Relaxed structures: F-43m ZnS(110) on R-3m RbYS2(10-11)

6 cells of ZnS(110) on 4 of RbYS2(10-11), with [1-10] along [01-1-1]; the film is strained by +4.9% and −2.8% in the plane and +0.2% along its normal. The learned potential PET-MAD placed the film on the substrate, for up to three pairs of terminations. DFT then relaxed up to 6 Å on each side of the interface, with the rest of the substrate held and the rest of the film rigid, and the same atoms of each slab alone.

The interface (24 Rb, 108 S, 24 Y and 60 Zn atoms), relaxed in r2SCAN+rVV10:
216
Lattice="-2.0237 7.7058 0 -14.1662 -7.7058 0 0 0 53.76" pbc="T T F"
Rb -12.167 -2.863 7.037
Rb -6.096 4.843 7.037
S -14.136 -0.58 8.039
S -6.041 -0.58 8.039
S -10.15 -0.635 8.074
S -2.055 -0.635 8.074
Y -14.179 -7.014 9.137
Y -8.108 0.692 9.137
Y -12.132 0.751 9.182
Y -4.037 0.751 9.182
S -12.16 -5.168 9.857
S -10.101 2.47 9.922
S -6.089 2.538 9.857
S -2.006 2.47 9.922
Rb -14.219 -2.726 10.575
Rb -10.064 -2.742 10.599
Rb -6.124 -2.726 10.575
Rb -3.993 4.963 10.599
S -12.154 -0.227 11.63
S -8.082 -0.224 11.617
S -4.059 -0.227 11.63
S -2.011 7.482 11.617
Y -12.144 -6.214 12.469
Y -10.115 1.47 12.48
Y -6.073 1.492 12.469
Y -2.02 1.47 12.48
S -14.166 -4.608 13.401
S -10.119 -4.608 13.401
S -8.095 3.098 13.401
S -4.048 3.098 13.401
Rb -12.143 -2.126 14.202
Rb -8.095 -2.126 14.202
Rb -4.048 -2.126 14.202
Rb -2.024 5.58 14.202
S -14.166 0.356 15.004
S -10.119 0.356 15.004
S -6.071 0.356 15.004
S -2.024 0.356 15.004
Y -14.166 -5.713 15.935
Y -12.143 1.993 15.935
Y -8.095 1.993 15.935
Y -4.048 1.993 15.935
S -12.143 -4.077 16.866
S -8.095 -4.077 16.866
S -6.071 3.629 16.866
S -2.024 3.629 16.866
Rb -14.166 -1.595 17.667
Rb -10.119 -1.595 17.667
Rb -6.071 -1.595 17.667
Rb -4.048 6.111 17.667
S -14.166 -6.818 18.468
S -12.143 0.888 18.468
S -8.095 0.888 18.468
S -4.048 0.888 18.468
Y -12.143 -5.182 19.4
Y -10.119 2.524 19.4
Y -6.071 2.524 19.4
Y -2.024 2.524 19.4
S -14.166 -3.545 20.331
S -10.119 -3.545 20.331
S -8.095 4.161 20.331
S -4.048 4.161 20.331
Rb -12.143 -1.063 21.132
Rb -8.095 -1.063 21.132
Rb -4.048 -1.063 21.132
Rb -2.024 6.643 21.132
S -12.143 -6.287 21.933
S -10.119 1.419 21.933
S -6.071 1.419 21.933
S -2.024 1.419 21.933
Y -10.12 -4.678 22.789
Y -14.211 -4.644 22.851
Y -8.055 3.026 22.86
Y -4.051 3.055 22.929
S -12.161 -2.977 23.607
S -8.037 -3.036 23.704
S -2.063 4.719 23.834
S -6.074 4.685 23.907
Rb -10.079 -0.531 24.462
Rb -14.349 -0.406 24.542
Rb -5.961 -0.557 24.756
Rb -2.004 -0.397 24.903
S -12.223 1.855 25.312
S -8.035 1.878 25.387
S -14.192 -5.598 25.451
S -4.027 2.052 25.563
Y -12.11 -3.952 26.023
Y -8.185 -4.215 26.081
Y -6.068 3.618 26.43
Y -1.951 3.789 26.387
S -10.061 -2.592 26.772
S -13.984 -2.232 27
S -4.05 5.253 27.289
S -6.365 -3.052 27.627
Rb -11.827 -0.22 27.867
Rb -7.26 0.04 28.043
S -13.878 -7.503 29.323
Zn -14.504 -1.666 29.272
S -5.639 2.887 29.377
Zn -4.865 5.218 29.43
S -15.103 -3.907 29.469
Zn -7.723 -3.402 29.525
S -4.536 -0.837 29.49
S -10.561 2.024 29.529
S -9.53 -1.846 29.753
Zn -13.445 -5.386 29.956
Zn -4.11 1.31 29.968
Zn -9.345 0.313 30.37
S -12.822 -0.904 31.166
S -11.744 -4.712 31.34
Zn -12.041 1.398 31.298
Zn -11.018 -2.424 31.382
Zn -5.742 -1.176 31.41
Zn -0.794 -0.057 31.354
Zn -6.833 2.77 31.386
S -3.616 5.454 31.402
S -6.516 -3.366 31.501
Zn -1.94 3.835 31.524
S -7.462 0.513 31.591
S -2.538 1.579 31.564
Zn -13.941 -1.185 33.242
S -13.687 -7.323 33.297
Zn -12.978 -5.073 33.332
Zn -7.922 -3.784 33.312
S -14.686 -3.441 33.323
S -9.68 -2.186 33.328
S -10.701 1.656 33.26
S -5.565 2.985 33.345
Zn -4.869 5.217 33.338
S -4.557 -0.891 33.384
Zn -8.937 0.052 33.379
Zn -3.902 1.335 33.402
S -11.66 -4.744 35.229
S -6.601 -3.459 35.229
Zn -10.941 -2.5 35.229
Zn -5.882 -1.215 35.229
S -12.672 -0.891 35.229
Zn -0.822 0.069 35.229
S -7.613 0.394 35.229
Zn -11.953 1.353 35.229
S -2.554 1.678 35.229
Zn -6.894 2.638 35.229
Zn -1.834 3.922 35.229
S -3.565 5.531 35.229
S -13.684 -7.312 37.13
Zn -12.965 -5.068 37.131
Zn -7.905 -3.784 37.131
S -14.696 -3.459 37.13
S -9.637 -2.175 37.13
Zn -13.977 -1.215 37.131
S -4.577 -0.891 37.13
Zn -8.917 0.069 37.131
Zn -3.858 1.353 37.131
S -10.648 1.678 37.13
S -5.589 2.962 37.13
Zn -4.87 5.206 37.131
S -11.66 -4.744 39.032
S -6.601 -3.459 39.032
Zn -10.941 -2.5 39.032
Zn -5.882 -1.215 39.032
S -12.672 -0.891 39.032
Zn -0.822 0.069 39.032
S -7.613 0.394 39.032
Zn -11.953 1.353 39.032
S -2.554 1.678 39.032
Zn -6.894 2.638 39.032
Zn -1.834 3.922 39.032
S -3.565 5.531 39.032
S -13.684 -7.312 40.934
Zn -12.965 -5.068 40.934
Zn -7.905 -3.784 40.934
S -14.696 -3.459 40.934
S -9.637 -2.175 40.934
Zn -13.977 -1.215 40.934
S -4.577 -0.891 40.934
Zn -8.917 0.069 40.934
Zn -3.858 1.353 40.934
S -10.648 1.678 40.934
S -5.589 2.962 40.934
Zn -4.87 5.206 40.934
Zn -10.948 -2.504 42.814
Zn -5.889 -1.22 42.814
Zn -0.829 0.064 42.814
Zn -11.96 1.349 42.814
Zn -6.9 2.633 42.814
Zn -1.841 3.917 42.814
S -11.674 -4.75 42.851
S -6.614 -3.466 42.851
S -12.685 -0.898 42.851
S -7.626 0.387 42.851
S -2.567 1.671 42.851
S -3.579 5.524 42.851
S -13.681 -7.317 44.724
S -14.693 -3.465 44.724
S -9.633 -2.18 44.724
S -4.574 -0.896 44.724
S -10.645 1.673 44.724
S -5.586 2.957 44.724
Zn -12.961 -5.074 44.805
Zn -7.901 -3.789 44.805
Zn -13.973 -1.221 44.805
Zn -8.913 0.064 44.805
Zn -3.854 1.348 44.805
Zn -4.866 5.201 44.805
Zn -11.307 -2.598 46.221
Zn -6.248 -1.313 46.221
Zn -1.189 -0.029 46.221
Zn -12.319 1.255 46.221
Zn -7.26 2.54 46.221
Zn -2.201 3.824 46.221
S -11.744 -4.771 46.741
S -6.685 -3.487 46.741
S -12.756 -0.918 46.741
S -7.697 0.366 46.741
S -2.637 1.65 46.741
S -3.649 5.503 46.741

The strained slab of F-43m ZnS(110) alone (60 S and 60 Zn atoms), relaxed in r2SCAN+rVV10:
120
Lattice="-2.0237 7.7058 0 -14.1662 -7.7058 0 0 0 30.72" pbc="T T F"
S -13.772 -7.329 6.699
S -14.783 -3.476 6.699
S -9.725 -2.188 6.701
S -4.667 -0.907 6.701
S -10.738 1.662 6.7
S -5.68 2.945 6.698
Zn -13.336 -5.155 7.221
Zn -8.279 -3.867 7.221
Zn -14.348 -1.301 7.22
Zn -9.29 -0.014 7.221
Zn -4.231 1.268 7.22
Zn -5.244 5.121 7.221
Zn -10.939 -2.495 8.641
Zn -5.882 -1.211 8.64
Zn -0.822 0.073 8.639
Zn -11.951 1.357 8.64
Zn -6.893 2.642 8.64
Zn -1.835 3.925 8.639
S -11.659 -4.739 8.722
S -6.602 -3.456 8.721
S -12.673 -0.888 8.722
S -7.614 0.398 8.723
S -2.557 1.68 8.723
S -3.567 5.534 8.722
S -13.7 -7.313 10.593
Zn -12.974 -5.067 10.63
Zn -7.915 -3.781 10.63
S -14.711 -3.461 10.592
S -9.649 -2.175 10.594
Zn -13.986 -1.212 10.631
S -4.592 -0.892 10.593
Zn -8.927 0.073 10.631
Zn -3.868 1.355 10.632
S -10.664 1.679 10.594
S -5.604 2.962 10.595
Zn -4.88 5.209 10.631
S -11.657 -4.742 12.51
S -6.598 -3.457 12.51
Zn -10.938 -2.498 12.51
Zn -5.878 -1.213 12.51
S -12.669 -0.889 12.51
Zn -0.819 0.071 12.51
S -7.609 0.395 12.51
Zn -11.95 1.355 12.51
S -2.55 1.68 12.51
Zn -6.89 2.64 12.51
Zn -1.831 3.924 12.51
S -3.562 5.533 12.51
S -13.681 -7.31 14.411
Zn -12.961 -5.066 14.412
Zn -7.902 -3.782 14.412
S -14.693 -3.457 14.411
S -9.633 -2.173 14.411
Zn -13.973 -1.213 14.412
S -4.574 -0.889 14.411
Zn -8.914 0.071 14.412
Zn -3.855 1.355 14.412
S -10.645 1.68 14.411
S -5.586 2.964 14.411
Zn -4.867 5.208 14.412
S -11.657 -4.742 16.313
S -6.598 -3.457 16.313
Zn -10.938 -2.498 16.314
Zn -5.878 -1.213 16.314
S -12.669 -0.889 16.313
Zn -0.819 0.071 16.314
S -7.609 0.395 16.313
Zn -11.95 1.355 16.314
S -2.55 1.68 16.313
Zn -6.89 2.64 16.314
Zn -1.831 3.924 16.314
S -3.562 5.533 16.313
S -13.681 -7.31 18.215
Zn -12.961 -5.066 18.215
Zn -7.902 -3.782 18.215
S -14.693 -3.457 18.215
S -9.633 -2.173 18.215
Zn -13.973 -1.213 18.215
S -4.574 -0.889 18.215
Zn -8.914 0.071 18.215
Zn -3.855 1.355 18.215
S -10.645 1.68 18.215
S -5.586 2.964 18.215
Zn -4.867 5.208 18.215
S -11.67 -4.748 20.132
S -6.611 -3.464 20.132
Zn -10.944 -2.502 20.095
Zn -5.885 -1.218 20.095
S -12.682 -0.896 20.132
Zn -0.826 0.066 20.095
S -7.623 0.389 20.132
Zn -11.956 1.351 20.095
S -2.563 1.673 20.132
Zn -6.897 2.635 20.095
Zn -1.838 3.919 20.095
S -3.575 5.526 20.132
S -13.678 -7.316 22.005
S -14.689 -3.463 22.005
S -9.63 -2.178 22.005
S -4.571 -0.894 22.005
S -10.642 1.675 22.005
S -5.582 2.959 22.005
Zn -12.957 -5.072 22.086
Zn -7.898 -3.787 22.086
Zn -13.969 -1.219 22.086
Zn -8.91 0.066 22.086
Zn -3.85 1.35 22.086
Zn -4.862 5.203 22.086
Zn -11.304 -2.596 23.502
Zn -6.245 -1.311 23.502
Zn -1.185 -0.027 23.502
Zn -12.316 1.257 23.502
Zn -7.256 2.541 23.502
Zn -2.197 3.826 23.502
S -11.741 -4.769 24.022
S -6.681 -3.485 24.022
S -12.752 -0.916 24.022
S -7.693 0.368 24.022
S -2.634 1.652 24.022
S -3.646 5.505 24.022
